Relaxed crystal structures

Ti2VTe4 (C2/m), relaxed in r2SCAN:
{"group": "C2/m", "cell": {"a": 14.522, "b": 3.923, "c": 6.929, "beta": 117.55}, "sites": [["Ti", "4i", 0.252, 0, 0.2954], ["V", "2a", 0, 0, 0], ["Te", "4i", 0.1108, 0, 0.4521], ["Te", "4i", 0.3649, 0, 0.0277]]}

VRu4Si3 (Im-3m), relaxed in r2SCAN:
{"group": "Im-3m", "cell": {"a": 5.855}, "sites": [["V", "2a", 0, 0, 0], ["Si", "6b", 0, 0.5, 0.5], ["Ru", "8c", 0.25, 0.25, 0.25]]}
